Relaxed structures from a DFT study of H at the Σ17 (530)[001] symmetric tilt grain boundary in bcc Mo

They can include metastable forms and reference structures, such as a clean host or a free molecule. Learned potentials proposed many of the starting structures, and made any amorphous part.

A periodic cell (1 H and 144 Mo atoms), relaxed in r2SCAN with the first 24 atoms held:
145
Lattice="9.4523 0 0 4.7262 9.186 0 0 0 26.3686" pbc="T T T"
Mo 3.284 4.9 0.523
Mo 6.435 4.9 0.523
Mo 9.585 4.9 0.523
Mo 4.811 7.105 0.649
Mo 7.962 7.105 0.649
Mo 11.112 7.105 0.649
Mo 2.116 0.154 1.606
Mo 5.267 0.154 1.606
Mo 8.418 0.154 1.606
Mo 3.649 2.293 1.946
Mo 6.8 2.293 1.946
Mo 9.951 2.293 1.946
Mo 6.012 6.886 24.422
Mo 9.163 6.886 24.422
Mo 12.314 6.886 24.422
Mo 4.479 4.747 24.763
Mo 7.63 4.747 24.763
Mo 10.781 4.747 24.763
Mo 2.448 2.512 25.72
Mo 5.598 2.512 25.72
Mo 8.749 2.512 25.72
Mo 0.921 0.307 25.845
Mo 4.072 0.307 25.845
Mo 7.223 0.307 25.845
Mo 5.048 4.437 2.579
Mo 8.199 4.437 2.58
Mo 11.349 4.437 2.58
Mo 3.482 6.631 3.039
Mo 6.633 6.631 3.039
Mo 9.784 6.631 3.039
Mo 5.145 8.747 3.642
Mo 8.296 8.747 3.642
Mo 11.447 8.748 3.642
Mo 1.991 1.761 4.176
Mo 5.141 1.761 4.176
Mo 8.292 1.761 4.176
Mo 3.541 3.904 4.698
Mo 6.692 3.903 4.699
Mo 9.842 3.904 4.698
Mo 5.112 6.062 5.231
Mo 8.263 6.062 5.232
Mo 11.414 6.062 5.232
Mo 6.699 8.213 5.787
Mo 9.85 8.214 5.788
Mo 13 8.214 5.788
Mo 3.55 1.192 6.312
Mo 6.7 1.193 6.313
Mo 9.851 1.193 6.312
Mo 1.964 3.352 6.872
Mo 5.115 3.351 6.871
Mo 8.264 3.352 6.871
Mo 3.541 5.51 7.394
Mo 6.692 5.509 7.392
Mo 9.843 5.51 7.395
Mo 5.129 7.659 7.937
Mo 8.281 7.66 7.939
Mo 11.431 7.66 7.94
Mo 1.977 0.641 8.476
Mo 5.128 0.642 8.48
Mo 8.275 0.641 8.479
Mo 3.516 2.779 9.016
Mo 6.67 2.782 9.017
Mo 9.819 2.78 9.017
Mo 5.085 4.981 9.541
Mo 8.238 4.981 9.541
Mo 11.389 4.982 9.543
Mo 6.762 7.091 10.128
Mo 9.916 7.095 10.141
Mo 13.061 7.096 10.136
Mo 0.477 0.088 10.565
Mo 3.638 0.09 10.574
Mo 6.781 0.1 10.58
Mo 1.855 2.25 11.245
Mo 4.995 2.257 11.266
Mo 8.148 2.253 11.265
Mo 3.378 4.402 11.586
Mo 6.527 4.406 11.581
Mo 9.673 4.396 11.583
Mo 5.444 6.662 12.542
Mo 8.612 6.663 12.571
Mo 11.758 6.674 12.558
Mo 7.016 8.801 12.636
Mo 13.308 8.852 12.645
Mo 10.153 8.868 12.654
H 1.492 1.362 13.042
Mo 4.571 4.3 13.722
Mo 7.711 4.3 13.718
Mo 10.865 4.324 13.72
Mo 3.017 2.134 13.943
Mo 6.15 2.112 13.907
Mo 9.264 2.138 13.955
Mo 5.758 9.057 14.773
Mo 8.92 9.071 14.774
Mo 12.072 9.076 14.769
Mo 4.239 6.921 15.133
Mo 7.394 6.916 15.143
Mo 10.544 6.92 15.136
Mo 2.815 4.78 15.777
Mo 5.968 4.778 15.778
Mo 9.116 4.786 15.773
Mo 10.684 2.583 16.249
Mo 4.389 2.582 16.253
Mo 7.533 2.579 16.251
Mo 5.886 0.45 16.828
Mo 9.034 0.448 16.827
Mo 2.733 0.451 16.825
Mo 5.884 7.446 17.359
Mo 9.035 7.446 17.362
Mo 12.186 7.446 17.361
Mo 4.338 5.295 17.891
Mo 7.489 5.294 17.893
Mo 10.638 5.295 17.89
Mo 2.765 3.127 18.429
Mo 5.917 3.127 18.432
Mo 9.066 3.127 18.427
Mo 1.178 0.971 18.978
Mo 4.329 0.97 18.981
Mo 7.48 0.97 18.981
Mo 4.329 7.991 19.502
Mo 7.479 7.992 19.502
Mo 10.631 7.992 19.503
Mo 5.913 5.832 20.058
Mo 9.063 5.831 20.058
Mo 12.214 5.831 20.058
Mo 4.336 3.662 20.584
Mo 7.486 3.662 20.585
Mo 10.637 3.662 20.585
Mo 2.752 1.504 21.138
Mo 5.903 1.504 21.139
Mo 9.054 1.504 21.137
Mo 5.903 8.528 21.673
Mo 9.054 8.528 21.674
Mo 12.204 8.528 21.673
Mo 4.358 6.379 22.197
Mo 7.51 6.38 22.197
Mo 10.66 6.38 22.197
Mo 2.788 4.178 22.723
Mo 5.939 4.177 22.724
Mo 9.09 4.177 22.724
Mo 1.121 2.054 23.333
Mo 4.271 2.054 23.332
Mo 7.422 2.054 23.332
Mo 7.414 9.043 23.788
Mo 10.566 9.043 23.788
Mo 13.716 9.043 23.788

A periodic cell (1 H and 144 Mo atoms), relaxed in r2SCAN with the first 24 atoms held:
145
Lattice="9.4523 0 0 4.7262 9.186 0 0 0 26.3686" pbc="T T T"
Mo 3.284 4.9 0.523
Mo 6.435 4.9 0.523
Mo 9.585 4.9 0.523
Mo 4.811 7.105 0.649
Mo 7.962 7.105 0.649
Mo 11.112 7.105 0.649
Mo 2.116 0.154 1.606
Mo 5.267 0.154 1.606
Mo 8.418 0.154 1.606
Mo 3.649 2.293 1.946
Mo 6.8 2.293 1.946
Mo 9.951 2.293 1.946
Mo 6.012 6.886 24.422
Mo 9.163 6.886 24.422
Mo 12.314 6.886 24.422
Mo 4.479 4.747 24.763
Mo 7.63 4.747 24.763
Mo 10.781 4.747 24.763
Mo 2.448 2.512 25.72
Mo 5.598 2.512 25.72
Mo 8.749 2.512 25.72
Mo 0.921 0.307 25.845
Mo 4.072 0.307 25.845
Mo 7.223 0.307 25.845
Mo 5.047 4.442 2.579
Mo 8.198 4.442 2.579
Mo 11.348 4.442 2.579
Mo 3.481 6.637 3.038
Mo 6.631 6.636 3.038
Mo 9.783 6.637 3.039
Mo 5.145 8.754 3.642
Mo 8.297 8.754 3.642
Mo 11.447 8.755 3.643
Mo 1.991 1.77 4.174
Mo 5.142 1.769 4.173
Mo 8.292 1.769 4.174
Mo 3.541 3.914 4.697
Mo 6.691 3.913 4.697
Mo 9.842 3.914 4.696
Mo 5.112 6.073 5.23
Mo 8.263 6.073 5.231
Mo 11.414 6.074 5.231
Mo 6.698 8.225 5.784
Mo 9.849 8.226 5.787
Mo 12.999 8.226 5.787
Mo 3.55 1.205 6.31
Mo 6.699 1.206 6.311
Mo 9.85 1.205 6.31
Mo 1.964 3.366 6.868
Mo 5.115 3.366 6.868
Mo 8.264 3.366 6.868
Mo 3.541 5.527 7.391
Mo 6.691 5.527 7.388
Mo 9.842 5.527 7.391
Mo 5.128 7.678 7.938
Mo 8.28 7.68 7.941
Mo 11.43 7.68 7.941
Mo 1.976 0.654 8.468
Mo 5.125 0.658 8.482
Mo 8.275 0.657 8.478
Mo 3.518 2.801 9.006
Mo 6.671 2.802 9.012
Mo 9.816 2.801 9.004
Mo 5.09 5.001 9.538
Mo 8.238 5.005 9.537
Mo 11.391 5.006 9.537
Mo 6.76 7.117 10.13
Mo 9.912 7.115 10.139
Mo 13.061 7.121 10.137
Mo 0.476 0.117 10.581
Mo 3.626 0.118 10.591
Mo 6.776 0.124 10.591
Mo 1.881 2.261 11.183
Mo 8.159 2.277 11.241
Mo 5.009 2.277 11.252
Mo 3.394 4.435 11.573
Mo 6.537 4.426 11.582
Mo 9.671 4.427 11.572
Mo 5.435 6.672 12.539
Mo 11.739 6.68 12.547
Mo 8.584 6.679 12.551
Mo 13.287 8.882 12.649
Mo 6.984 8.842 12.655
Mo 10.128 8.876 12.657
H 1.447 2.492 13.044
Mo 4.578 4.296 13.708
Mo 7.726 4.291 13.716
Mo 10.875 4.326 13.711
Mo 3.086 2.077 13.901
Mo 6.169 2.092 13.87
Mo 9.249 2.088 13.988
Mo 5.757 9.043 14.786
Mo 8.921 9.036 14.791
Mo 12.069 9.05 14.779
Mo 4.234 6.904 15.134
Mo 7.385 6.896 15.143
Mo 10.54 6.897 15.137
Mo 2.819 4.756 15.77
Mo 5.971 4.756 15.773
Mo 9.12 4.768 15.775
Mo 4.392 2.56 16.243
Mo 7.534 2.562 16.25
Mo 10.689 2.568 16.25
Mo 2.729 0.434 16.833
Mo 5.884 0.435 16.833
Mo 9.03 0.433 16.837
Mo 5.884 7.427 17.362
Mo 9.034 7.427 17.369
Mo 12.187 7.427 17.363
Mo 4.337 5.279 17.89
Mo 7.488 5.279 17.893
Mo 10.638 5.28 17.891
Mo 2.765 3.115 18.429
Mo 5.916 3.115 18.431
Mo 9.065 3.116 18.428
Mo 1.179 0.959 18.979
Mo 4.329 0.959 18.981
Mo 7.48 0.958 18.983
Mo 4.329 7.979 19.505
Mo 7.479 7.98 19.505
Mo 10.63 7.98 19.504
Mo 5.912 5.821 20.059
Mo 9.062 5.82 20.06
Mo 12.214 5.82 20.058
Mo 4.335 3.653 20.584
Mo 7.485 3.653 20.586
Mo 10.637 3.653 20.586
Mo 2.751 1.497 21.138
Mo 5.902 1.496 21.14
Mo 9.053 1.497 21.137
Mo 5.903 8.521 21.674
Mo 9.053 8.521 21.674
Mo 12.204 8.52 21.675
Mo 4.358 6.373 22.197
Mo 7.509 6.374 22.197
Mo 10.659 6.374 22.197
Mo 2.787 4.173 22.725
Mo 5.939 4.172 22.725
Mo 9.089 4.172 22.726
Mo 1.121 2.05 23.333
Mo 7.423 2.05 23.333
Mo 4.271 2.05 23.332
Mo 7.415 9.039 23.789
Mo 10.566 9.039 23.789
Mo 13.716 9.039 23.788

A periodic cell (1 H and 144 Mo atoms), relaxed in r2SCAN with the first 24 atoms held:
145
Lattice="9.4523 0 0 4.7262 9.186 0 0 0 26.3686" pbc="T T T"
Mo 3.284 4.9 0.523
Mo 6.435 4.9 0.523
Mo 9.585 4.9 0.523
Mo 4.811 7.105 0.649
Mo 7.962 7.105 0.649
Mo 11.112 7.105 0.649
Mo 2.116 0.154 1.606
Mo 5.267 0.154 1.606
Mo 8.418 0.154 1.606
Mo 3.649 2.293 1.946
Mo 6.8 2.293 1.946
Mo 9.951 2.293 1.946
Mo 6.012 6.886 24.422
Mo 9.163 6.886 24.422
Mo 12.314 6.886 24.422
Mo 4.479 4.747 24.763
Mo 7.63 4.747 24.763
Mo 10.781 4.747 24.763
Mo 2.448 2.512 25.72
Mo 5.598 2.512 25.72
Mo 8.749 2.512 25.72
Mo 0.921 0.307 25.845
Mo 4.072 0.307 25.845
Mo 7.223 0.307 25.845
Mo 5.048 4.438 2.581
Mo 8.199 4.438 2.58
Mo 11.35 4.438 2.58
Mo 3.484 6.632 3.039
Mo 6.635 6.632 3.038
Mo 9.785 6.633 3.039
Mo 5.146 8.747 3.643
Mo 8.296 8.748 3.642
Mo 11.448 8.748 3.641
Mo 1.99 1.762 4.175
Mo 5.141 1.762 4.176
Mo 8.292 1.762 4.175
Mo 3.541 3.904 4.698
Mo 6.691 3.904 4.697
Mo 9.842 3.904 4.697
Mo 5.113 6.066 5.234
Mo 8.264 6.064 5.232
Mo 11.415 6.064 5.232
Mo 6.699 8.215 5.787
Mo 9.85 8.216 5.788
Mo 13.001 8.216 5.788
Mo 3.551 1.191 6.313
Mo 6.701 1.191 6.312
Mo 9.852 1.191 6.311
Mo 1.964 3.349 6.867
Mo 8.266 3.349 6.867
Mo 5.116 3.351 6.868
Mo 3.545 5.513 7.391
Mo 6.692 5.513 7.391
Mo 9.844 5.512 7.386
Mo 5.131 7.665 7.945
Mo 8.282 7.664 7.941
Mo 11.435 7.665 7.939
Mo 1.978 0.639 8.485
Mo 5.127 0.644 8.484
Mo 8.278 0.639 8.484
Mo 3.521 2.778 9.011
Mo 6.666 2.775 9.012
Mo 9.82 2.776 9.005
Mo 5.088 4.989 9.534
Mo 8.231 4.975 9.518
Mo 11.396 4.976 9.516
Mo 6.765 7.098 10.148
Mo 9.905 7.111 10.112
Mo 13.063 7.097 10.151
Mo 0.483 0.101 10.592
Mo 3.63 0.098 10.601
Mo 6.789 0.092 10.595
Mo 1.85 2.257 11.25
Mo 4.998 2.267 11.253
Mo 8.146 2.259 11.254
Mo 3.385 4.399 11.562
Mo 6.534 4.408 11.571
Mo 9.679 4.373 11.558
H 10.196 6.229 11.785
Mo 5.482 6.661 12.583
Mo 8.593 6.683 12.699
Mo 11.854 6.66 12.732
Mo 6.983 8.867 12.664
Mo 10.145 8.898 12.672
Mo 13.295 8.869 12.665
Mo 4.564 4.307 13.703
Mo 7.718 4.304 13.708
Mo 10.876 4.268 13.715
Mo 3.027 2.11 13.877
Mo 6.165 2.105 13.893
Mo 9.318 2.11 13.893
Mo 5.773 9.075 14.792
Mo 8.927 9.077 14.795
Mo 12.078 9.086 14.793
Mo 4.245 6.928 15.155
Mo 7.384 6.929 15.152
Mo 10.545 6.929 15.155
Mo 2.817 4.781 15.757
Mo 5.964 4.778 15.766
Mo 9.118 4.78 15.761
Mo 4.385 2.585 16.238
Mo 7.538 2.586 16.242
Mo 10.688 2.58 16.242
Mo 2.731 0.454 16.837
Mo 5.884 0.454 16.837
Mo 9.033 0.454 16.838
Mo 5.884 7.443 17.373
Mo 9.038 7.443 17.37
Mo 12.188 7.443 17.367
Mo 4.337 5.293 17.889
Mo 7.488 5.293 17.89
Mo 10.64 5.293 17.888
Mo 2.763 3.131 18.424
Mo 5.914 3.13 18.426
Mo 9.065 3.13 18.425
Mo 1.179 0.974 18.983
Mo 4.329 0.974 18.982
Mo 7.48 0.974 18.982
Mo 4.329 7.992 19.506
Mo 7.48 7.991 19.506
Mo 10.631 7.992 19.507
Mo 5.911 5.828 20.06
Mo 9.062 5.829 20.059
Mo 12.213 5.83 20.058
Mo 4.335 3.663 20.584
Mo 7.486 3.663 20.584
Mo 10.637 3.663 20.584
Mo 2.751 1.506 21.137
Mo 5.902 1.506 21.138
Mo 9.052 1.506 21.138
Mo 5.903 8.528 21.674
Mo 9.053 8.529 21.674
Mo 12.204 8.529 21.675
Mo 4.359 6.38 22.198
Mo 7.51 6.38 22.198
Mo 10.66 6.379 22.198
Mo 2.788 4.178 22.724
Mo 5.939 4.177 22.724
Mo 9.089 4.177 22.724
Mo 1.121 2.054 23.332
Mo 4.272 2.054 23.332
Mo 7.423 2.054 23.333
Mo 7.414 9.043 23.789
Mo 10.565 9.043 23.789
Mo 13.716 9.043 23.788

A periodic cell (1 H and 144 Mo atoms), relaxed in r2SCAN with the first 24 atoms held:
145
Lattice="9.4523 0 0 4.7262 9.186 0 0 0 26.3686" pbc="T T T"
Mo 3.284 4.9 0.523
Mo 6.435 4.9 0.523
Mo 9.585 4.9 0.523
Mo 4.811 7.105 0.649
Mo 7.962 7.105 0.649
Mo 11.112 7.105 0.649
Mo 2.116 0.154 1.606
Mo 5.267 0.154 1.606
Mo 8.418 0.154 1.606
Mo 3.649 2.293 1.946
Mo 6.8 2.293 1.946
Mo 9.951 2.293 1.946
Mo 6.012 6.886 24.422
Mo 9.163 6.886 24.422
Mo 12.314 6.886 24.422
Mo 4.479 4.747 24.763
Mo 7.63 4.747 24.763
Mo 10.781 4.747 24.763
Mo 2.448 2.512 25.72
Mo 5.598 2.512 25.72
Mo 8.749 2.512 25.72
Mo 0.921 0.307 25.845
Mo 4.072 0.307 25.845
Mo 7.223 0.307 25.845
Mo 5.049 4.438 2.579
Mo 8.2 4.438 2.58
Mo 11.351 4.438 2.58
Mo 3.484 6.632 3.039
Mo 6.635 6.632 3.038
Mo 9.786 6.632 3.039
Mo 5.147 8.749 3.642
Mo 8.298 8.749 3.642
Mo 11.449 8.749 3.641
Mo 1.993 1.763 4.175
Mo 5.144 1.763 4.175
Mo 8.294 1.763 4.175
Mo 3.542 3.906 4.698
Mo 6.694 3.906 4.699
Mo 9.845 3.906 4.697
Mo 5.116 6.065 5.23
Mo 8.267 6.065 5.232
Mo 11.417 6.065 5.232
Mo 6.702 8.216 5.785
Mo 9.853 8.217 5.787
Mo 13.004 8.217 5.787
Mo 3.554 1.196 6.312
Mo 6.704 1.195 6.312
Mo 9.855 1.196 6.312
Mo 1.968 3.356 6.871
Mo 5.118 3.355 6.869
Mo 8.269 3.355 6.871
Mo 3.545 5.514 7.391
Mo 6.697 5.514 7.392
Mo 9.848 5.514 7.394
Mo 5.134 7.661 7.935
Mo 8.286 7.665 7.94
Mo 11.436 7.665 7.94
Mo 1.986 0.643 8.471
Mo 5.131 0.647 8.482
Mo 8.28 0.647 8.479
Mo 3.522 2.787 9.017
Mo 6.672 2.788 9.014
Mo 9.826 2.784 9.014
Mo 5.093 4.986 9.541
Mo 8.247 4.986 9.542
Mo 11.395 4.987 9.544
Mo 6.772 7.096 10.131
Mo 9.919 7.104 10.139
Mo 13.065 7.099 10.133
Mo 0.496 0.07 10.55
Mo 3.637 0.104 10.584
Mo 6.783 0.103 10.582
Mo 1.863 2.26 11.25
Mo 5.001 2.263 11.265
Mo 8.151 2.271 11.255
Mo 3.386 4.417 11.585
Mo 6.536 4.412 11.581
Mo 9.69 4.424 11.587
H 9.625 1.323 12.148
Mo 5.446 6.658 12.558
Mo 8.589 6.676 12.555
Mo 11.744 6.68 12.552
Mo 7.016 8.834 12.659
Mo 13.323 8.837 12.657
Mo 10.158 8.866 12.656
Mo 4.575 4.287 13.715
Mo 7.728 4.292 13.716
Mo 10.888 4.287 13.719
Mo 3.009 2.102 13.905
Mo 6.149 2.107 13.903
Mo 9.266 2.128 14.008
Mo 5.771 9.069 14.779
Mo 8.925 9.062 14.779
Mo 12.076 9.065 14.773
Mo 4.242 6.912 15.134
Mo 7.396 6.912 15.14
Mo 10.545 6.912 15.132
Mo 2.822 4.77 15.775
Mo 5.973 4.771 15.772
Mo 9.124 4.781 15.778
Mo 4.389 2.571 16.244
Mo 7.539 2.574 16.253
Mo 10.695 2.576 16.253
Mo 2.737 0.442 16.83
Mo 5.89 0.443 16.827
Mo 9.037 0.442 16.834
Mo 5.888 7.438 17.359
Mo 9.04 7.439 17.364
Mo 12.19 7.436 17.359
Mo 4.342 5.287 17.89
Mo 7.491 5.288 17.891
Mo 10.643 5.288 17.891
Mo 2.769 3.121 18.43
Mo 5.919 3.121 18.428
Mo 9.069 3.123 18.429
Mo 1.183 0.965 18.98
Mo 4.333 0.966 18.98
Mo 7.483 0.964 18.981
Mo 4.332 7.985 19.504
Mo 7.483 7.986 19.503
Mo 10.634 7.986 19.502
Mo 5.916 5.827 20.057
Mo 9.066 5.826 20.059
Mo 12.217 5.827 20.057
Mo 4.338 3.658 20.583
Mo 7.488 3.658 20.586
Mo 10.64 3.658 20.586
Mo 2.754 1.5 21.139
Mo 5.905 1.5 21.138
Mo 9.056 1.501 21.138
Mo 5.905 8.524 21.674
Mo 9.056 8.525 21.673
Mo 12.207 8.524 21.674
Mo 4.36 6.376 22.196
Mo 7.511 6.377 22.197
Mo 10.662 6.377 22.197
Mo 2.788 4.175 22.724
Mo 5.94 4.175 22.724
Mo 9.091 4.175 22.725
Mo 1.121 2.052 23.333
Mo 4.272 2.052 23.332
Mo 7.423 2.052 23.333
Mo 7.416 9.041 23.788
Mo 10.566 9.041 23.789
Mo 13.717 9.041 23.788

A periodic cell (1 H and 144 Mo atoms), relaxed in r2SCAN with the first 24 atoms held:
145
Lattice="9.4523 0 0 4.7262 9.186 0 0 0 26.3686" pbc="T T T"
Mo 3.284 4.9 0.523
Mo 6.435 4.9 0.523
Mo 9.585 4.9 0.523
Mo 4.811 7.105 0.649
Mo 7.962 7.105 0.649
Mo 11.112 7.105 0.649
Mo 2.116 0.154 1.606
Mo 5.267 0.154 1.606
Mo 8.418 0.154 1.606
Mo 3.649 2.293 1.946
Mo 6.8 2.293 1.946
Mo 9.951 2.293 1.946
Mo 6.012 6.886 24.422
Mo 9.163 6.886 24.422
Mo 12.314 6.886 24.422
Mo 4.479 4.747 24.763
Mo 7.63 4.747 24.763
Mo 10.781 4.747 24.763
Mo 2.448 2.512 25.72
Mo 5.598 2.512 25.72
Mo 8.749 2.512 25.72
Mo 0.921 0.307 25.845
Mo 4.072 0.307 25.845
Mo 7.223 0.307 25.845
Mo 5.048 4.442 2.58
Mo 8.198 4.442 2.58
Mo 11.349 4.442 2.579
Mo 3.484 6.637 3.038
Mo 6.634 6.636 3.037
Mo 9.784 6.637 3.038
Mo 5.147 8.754 3.642
Mo 8.296 8.754 3.643
Mo 11.448 8.754 3.642
Mo 1.99 1.77 4.173
Mo 5.141 1.768 4.174
Mo 8.293 1.769 4.173
Mo 3.541 3.913 4.697
Mo 6.691 3.913 4.696
Mo 9.842 3.913 4.695
Mo 5.113 6.075 5.233
Mo 8.263 6.075 5.231
Mo 11.415 6.073 5.229
Mo 6.697 8.226 5.783
Mo 9.851 8.226 5.787
Mo 13.001 8.226 5.788
Mo 3.549 1.203 6.311
Mo 6.701 1.205 6.311
Mo 9.852 1.203 6.311
Mo 1.963 3.365 6.865
Mo 5.115 3.366 6.866
Mo 8.266 3.364 6.864
Mo 3.542 5.527 7.389
Mo 6.69 5.525 7.39
Mo 9.843 5.522 7.381
Mo 5.129 7.68 7.948
Mo 8.281 7.68 7.939
Mo 11.436 7.679 7.935
Mo 1.972 0.656 8.48
Mo 5.125 0.666 8.478
Mo 8.28 0.659 8.48
Mo 3.521 2.8 9.003
Mo 6.668 2.796 9.012
Mo 9.82 2.796 9.008
Mo 5.092 5.001 9.539
Mo 8.235 4.996 9.53
Mo 11.389 4.998 9.527
Mo 6.753 7.116 10.137
Mo 9.895 7.121 10.085
Mo 13.059 7.118 10.14
Mo 0.474 0.12 10.604
Mo 3.618 0.13 10.583
Mo 6.789 0.124 10.579
Mo 1.853 2.273 11.242
Mo 5.005 2.274 11.256
Mo 8.162 2.282 11.25
Mo 3.393 4.412 11.551
Mo 6.54 4.413 11.585
Mo 9.673 4.419 11.572
H 10.298 7.097 12.007
Mo 5.458 6.654 12.55
Mo 8.514 6.668 12.513
Mo 6.98 8.868 12.653
Mo 10.139 8.891 12.651
Mo 13.265 8.856 12.665
Mo 11.914 6.553 12.911
Mo 10.876 4.244 13.716
Mo 4.568 4.287 13.699
Mo 7.733 4.301 13.721
Mo 3.052 2.09 13.849
Mo 6.185 2.096 13.897
Mo 9.335 2.079 13.875
Mo 8.926 9.039 14.778
Mo 5.771 9.051 14.786
Mo 12.069 9.075 14.803
Mo 7.383 6.902 15.137
Mo 4.249 6.913 15.164
Mo 10.538 6.91 15.18
Mo 2.821 4.76 15.761
Mo 5.966 4.759 15.768
Mo 9.122 4.751 15.782
Mo 4.385 2.567 16.233
Mo 7.539 2.57 16.244
Mo 10.691 2.556 16.242
Mo 2.734 0.437 16.829
Mo 5.881 0.442 16.839
Mo 9.034 0.44 16.838
Mo 5.889 7.428 17.369
Mo 9.037 7.426 17.37
Mo 12.189 7.429 17.368
Mo 4.339 5.279 17.89
Mo 7.487 5.279 17.893
Mo 10.642 5.276 17.895
Mo 2.766 3.116 18.425
Mo 5.915 3.117 18.427
Mo 9.067 3.114 18.432
Mo 1.181 0.961 18.982
Mo 4.329 0.962 18.981
Mo 7.481 0.961 18.983
Mo 4.332 7.982 19.508
Mo 7.48 7.981 19.503
Mo 10.63 7.981 19.509
Mo 5.912 5.818 20.061
Mo 9.063 5.818 20.062
Mo 12.215 5.821 20.059
Mo 4.335 3.653 20.585
Mo 7.486 3.653 20.586
Mo 10.638 3.653 20.585
Mo 2.752 1.497 21.137
Mo 5.902 1.498 21.139
Mo 9.053 1.498 21.14
Mo 5.903 8.521 21.674
Mo 9.054 8.522 21.674
Mo 12.205 8.522 21.675
Mo 4.359 6.373 22.198
Mo 7.51 6.375 22.198
Mo 10.661 6.373 22.199
Mo 2.788 4.172 22.725
Mo 5.939 4.172 22.726
Mo 9.09 4.172 22.726
Mo 1.122 2.05 23.332
Mo 7.424 2.05 23.334
Mo 4.272 2.05 23.333
Mo 7.414 9.04 23.79
Mo 10.565 9.04 23.789
Mo 13.716 9.039 23.789

A periodic cell (1 H and 143 Mo atoms), relaxed in r2SCAN with the first 24 atoms held:
144
Lattice="9.4523 0 0 4.7262 9.186 0 0 0 26.3686" pbc="T T T"
Mo 3.284 4.9 0.523
Mo 6.435 4.9 0.523
Mo 9.585 4.9 0.523
Mo 4.811 7.105 0.649
Mo 7.962 7.105 0.649
Mo 11.112 7.105 0.649
Mo 2.116 0.154 1.606
Mo 5.267 0.154 1.606
Mo 8.418 0.154 1.606
Mo 3.649 2.293 1.946
Mo 6.8 2.293 1.946
Mo 9.951 2.293 1.946
Mo 6.012 6.886 24.422
Mo 9.163 6.886 24.422
Mo 12.314 6.886 24.422
Mo 4.479 4.747 24.763
Mo 7.63 4.747 24.763
Mo 10.781 4.747 24.763
Mo 2.448 2.512 25.72
Mo 5.598 2.512 25.72
Mo 8.749 2.512 25.72
Mo 0.921 0.307 25.845
Mo 4.072 0.307 25.845
Mo 7.223 0.307 25.845
Mo 5.043 4.442 2.589
Mo 8.194 4.441 2.589
Mo 11.344 4.444 2.59
Mo 3.473 6.635 3.056
Mo 6.626 6.635 3.054
Mo 9.776 6.635 3.05
Mo 5.133 8.749 3.651
Mo 8.286 8.753 3.656
Mo 11.435 8.753 3.658
Mo 1.977 1.764 4.187
Mo 5.129 1.764 4.192
Mo 8.279 1.762 4.192
Mo 3.525 3.904 4.714
Mo 6.675 3.903 4.712
Mo 9.826 3.909 4.712
Mo 5.094 6.068 5.252
Mo 8.245 6.067 5.251
Mo 11.396 6.071 5.259
Mo 6.677 8.224 5.81
Mo 9.831 8.221 5.811
Mo 12.976 8.223 5.818
Mo 3.527 1.195 6.34
Mo 6.673 1.194 6.348
Mo 9.822 1.196 6.33
Mo 1.937 3.349 6.89
Mo 8.24 3.349 6.892
Mo 5.089 3.351 6.896
Mo 3.514 5.518 7.415
Mo 6.662 5.511 7.408
Mo 9.816 5.521 7.418
Mo 5.092 7.667 7.969
Mo 8.25 7.667 7.96
Mo 11.398 7.68 8.001
Mo 1.946 0.646 8.513
Mo 5.098 0.638 8.542
Mo 8.223 0.644 8.542
Mo 3.487 2.791 9.041
Mo 9.786 2.78 9.037
Mo 6.634 2.774 9.056
Mo 8.211 4.981 9.548
Mo 5.051 4.984 9.566
Mo 11.361 4.981 9.555
Mo 6.727 7.094 10.14
Mo 9.891 7.122 10.208
Mo 13.014 7.125 10.169
Mo 0.431 0.107 10.598
Mo 3.587 0.085 10.611
Mo 6.665 0.08 10.805
Mo 4.969 2.224 11.325
Mo 8.128 2.241 11.285
Mo 1.819 2.268 11.283
Mo 3.354 4.444 11.594
Mo 6.52 4.403 11.583
Mo 9.662 4.407 11.597
H 5.556 0.789 12.452
Mo 8.592 6.665 12.491
Mo 5.433 6.61 12.572
Mo 6.952 8.828 12.624
Mo 11.703 6.697 12.663
Mo 13.346 8.814 12.674
Mo 4.569 4.271 13.712
Mo 7.737 4.3 13.708
Mo 10.886 4.29 13.711
Mo 2.988 2.091 13.902
Mo 6.148 2.058 13.866
Mo 9.31 2.119 13.894
Mo 9.069 9.049 14.488
Mo 5.815 9.08 14.756
Mo 12.135 9.064 14.757
Mo 4.285 6.907 15.137
Mo 10.571 6.922 15.086
Mo 7.463 6.952 15.087
Mo 6.003 4.776 15.74
Mo 2.846 4.773 15.763
Mo 9.142 4.764 15.757
Mo 4.422 2.563 16.202
Mo 7.566 2.579 16.222
Mo 10.721 2.565 16.224
Mo 2.811 0.442 16.728
Mo 5.912 0.435 16.759
Mo 9.077 0.445 16.802
Mo 5.932 7.444 17.326
Mo 12.226 7.441 17.347
Mo 9.075 7.46 17.29
Mo 4.374 5.287 17.872
Mo 7.521 5.295 17.862
Mo 10.671 5.293 17.867
Mo 2.797 3.115 18.398
Mo 5.946 3.12 18.394
Mo 9.097 3.119 18.408
Mo 4.362 0.964 18.935
Mo 7.508 0.967 18.949
Mo 1.215 0.967 18.953
Mo 4.358 7.993 19.479
Mo 7.512 7.997 19.464
Mo 10.655 7.99 19.476
Mo 5.939 5.828 20.035
Mo 9.088 5.833 20.029
Mo 12.24 5.826 20.039
Mo 4.358 3.656 20.565
Mo 7.508 3.659 20.565
Mo 10.66 3.661 20.566
Mo 2.772 1.503 21.113
Mo 5.922 1.503 21.113
Mo 9.073 1.502 21.12
Mo 5.923 8.525 21.655
Mo 9.072 8.527 21.652
Mo 12.221 8.527 21.655
Mo 4.372 6.378 22.181
Mo 7.524 6.38 22.179
Mo 10.673 6.379 22.184
Mo 2.797 4.176 22.714
Mo 5.948 4.178 22.714
Mo 9.099 4.179 22.712
Mo 1.131 2.052 23.319
Mo 4.282 2.052 23.318
Mo 7.434 2.054 23.32
Mo 7.423 9.045 23.775
Mo 10.573 9.046 23.777
Mo 13.725 9.043 23.779
